Relaxed structures: Cr on CdS(10-10)

The contact is strained to fit the semiconductor's face, in one or more orientations, and the learned potential PET-MAD chose the terminations. DFT then relaxed each cell, with the semiconductor's middle held.

A periodic cell with two interfaces (Cd35Cr105S43), relaxed in r2SCAN:
183
Lattice="0 6.7775 0 -12.511 0 0 4.0002 1.9517 36.498" pbc="T T T"
S -8.341 0.837 0.602
S -4.17 0.837 0.602
S 0 0.837 0.602
Cd -8.341 3.392 0.602
Cd -4.17 3.392 0.602
Cd 0 3.392 0.602
S -8.341 4.226 3.01
S -4.17 4.226 3.01
S 0 4.226 3.01
Cd -8.341 6.781 3.01
Cd -4.17 6.781 3.01
Cd 0 6.781 3.01
S -10.426 0.837 4.214
S -6.255 0.837 4.214
S -2.085 0.837 4.214
Cd -10.426 3.392 4.214
Cd -6.255 3.392 4.214
Cd -2.085 3.392 4.214
Cd -10.257 6.724 6.569
Cd -6.399 6.767 6.593
Cd -2.096 6.755 6.622
S -10.429 4.181 6.686
S -6.297 4.218 6.654
S -2.062 4.221 6.662
S 0.073 0.827 7.581
S -4.235 0.9 7.595
Cd -8.349 3.172 7.775
Cd -4.189 3.457 7.798
S -8.343 0.716 7.898
Cd 0 3.352 7.894
Cd 0.514 7.116 9.935
Cd -4.452 0.695 10.026
S -10.195 2.743 10.489
S -7.347 2.697 10.55
S -3.835 3.488 10.461
S -9.592 5.886 10.53
S -2.019 6.123 10.536
S -0.629 3.244 10.586
S -6.468 5.672 10.592
Cr -2.299 4.322 11.971
Cr -8.871 2.054 12.14
Cr 0.958 2.123 12.147
Cr -9.9 4.322 12.162
Cr -7.27 4.28 12.219
Cr -8.149 6.551 12.162
Cr -3.935 2.145 12.31
Cr -4.886 4.407 12.252
Cr -10.749 6.619 12.299
Cr -0.67 6.581 12.332
Cr -6.344 2.016 12.373
Cr -1.457 2.076 12.389
Cr 0.176 4.39 12.377
Cr -5.627 6.628 12.391
Cr -3.194 6.714 12.36
Cr -9.827 0.951 14.177
Cr -10.638 3.183 14.204
Cr -8.164 3.215 14.198
Cr -5.648 3.231 14.245
Cr -3.16 3.23 14.248
Cr -0.669 3.224 14.224
Cr -8.968 5.476 14.185
Cr -3.947 5.454 14.22
Cr 1.046 5.483 14.249
Cr -7.32 0.961 14.254
Cr -2.327 0.95 14.289
Cr 0.183 0.953 14.293
Cr -6.495 5.501 14.28
Cr -1.497 5.479 14.262
Cr -4.796 0.968 14.361
Cr -8.986 2.087 16.241
Cr 1.023 2.088 16.216
Cr -9.815 4.337 16.238
Cr -7.334 4.343 16.25
Cr -10.634 6.6 16.235
Cr -8.166 6.603 16.233
Cr -6.505 2.095 16.261
Cr -3.992 2.094 16.275
Cr -1.48 2.092 16.274
Cr -4.818 4.346 16.266
Cr -2.311 4.342 16.261
Cr 0.201 4.346 16.256
Cr -5.648 6.599 16.252
Cr -3.139 6.6 16.283
Cr -0.636 6.602 16.251
Cr -0.639 3.206 18.248
Cr 1.022 5.471 18.248
Cr -9.819 7.733 18.242
Cr -8.161 3.213 18.254
Cr -5.662 3.217 18.269
Cr -3.147 3.215 18.268
Cr 1.867 3.217 18.252
Cr -8.988 5.472 18.258
Cr -6.494 5.47 18.266
Cr -3.99 5.472 18.266
Cr -1.475 5.468 18.263
Cr -7.318 7.73 18.256
Cr -4.819 7.738 18.267
Cr -2.314 7.73 18.258
Cr 0.2 7.732 18.253
Cr 1.03 2.08 20.246
Cr -2.316 4.337 20.25
Cr 0.199 4.337 20.25
Cr -8.985 2.089 20.255
Cr -6.492 2.083 20.26
Cr -3.987 2.082 20.271
Cr -1.482 2.083 20.268
Cr -9.822 4.345 20.254
Cr -7.316 4.34 20.292
Cr -4.809 4.332 20.262
Cr -8.163 6.605 20.26
Cr -5.657 6.599 20.274
Cr -3.15 6.598 20.26
Cr -0.659 6.604 20.26
Cr 1.863 6.606 20.274
Cr -0.668 3.202 22.243
Cr -6.484 5.461 22.236
Cr -1.469 5.457 22.22
Cr 0.992 5.479 22.238
Cr -8.168 3.23 22.285
Cr -5.635 3.198 22.309
Cr -3.133 3.193 22.302
Cr 1.882 3.233 22.25
Cr -8.989 5.482 22.319
Cr -3.976 5.466 22.258
Cr -9.827 7.725 22.291
Cr -7.352 7.721 22.267
Cr -4.796 7.717 22.271
Cr -2.342 7.737 22.327
Cr 0.196 7.735 22.253
Cr -6.484 2.038 24.132
Cr 0.996 2.181 24.136
Cr -4.862 4.336 24.165
Cr -2.341 4.271 24.207
Cr 0.198 4.37 24.179
Cr 2.579 4.404 24.209
Cr -3.09 6.485 24.192
Cr -8.061 6.578 24.215
Cr -5.642 6.625 24.196
Cr -0.635 6.589 24.2
Cr -1.4 2.023 24.315
Cr -8.974 2.118 24.326
Cr -7.31 4.295 24.368
Cr 1.857 6.688 24.353
Cr -4.022 2.101 24.559
S 0.203 7.878 25.924
S -5.765 3.131 25.981
S -8.833 3.672 26.009
S -4.296 7.052 25.988
S -9.209 7.353 25.995
S -2.513 2.924 26.089
Cd -1.734 5.577 26.502
Cd 1.256 4.924 26.602
Cd -6.814 5.876 26.561
Cd 1.972 1.712 28.534
Cd -6.341 2.121 28.494
Cd -2.225 1.992 28.554
S 1.858 5.98 28.814
S -2.19 6.219 28.844
S -6.482 6.323 28.937
S -8.499 2.692 29.773
S -0.093 2.674 29.781
S -4.287 2.812 29.84
Cd -8.543 5.218 29.941
Cd -4.335 5.351 29.866
Cd -0.199 5.188 30.003
Cd -8.511 1.955 32.284
Cd -4.34 1.955 32.284
Cd -0.17 1.955 32.284
S -8.511 6.178 32.284
S -4.34 6.178 32.284
S -0.17 6.178 32.284
S -6.426 2.789 33.488
S -2.255 2.789 33.488
S 1.915 2.789 33.488
Cd -6.426 5.343 33.488
Cd -2.255 5.343 33.488
Cd 1.915 5.343 33.488
Cd -6.426 1.955 35.896
Cd -2.255 1.955 35.896
Cd 1.915 1.955 35.896
S -6.426 6.178 35.896
S -2.255 6.178 35.896
S 1.915 6.178 35.896
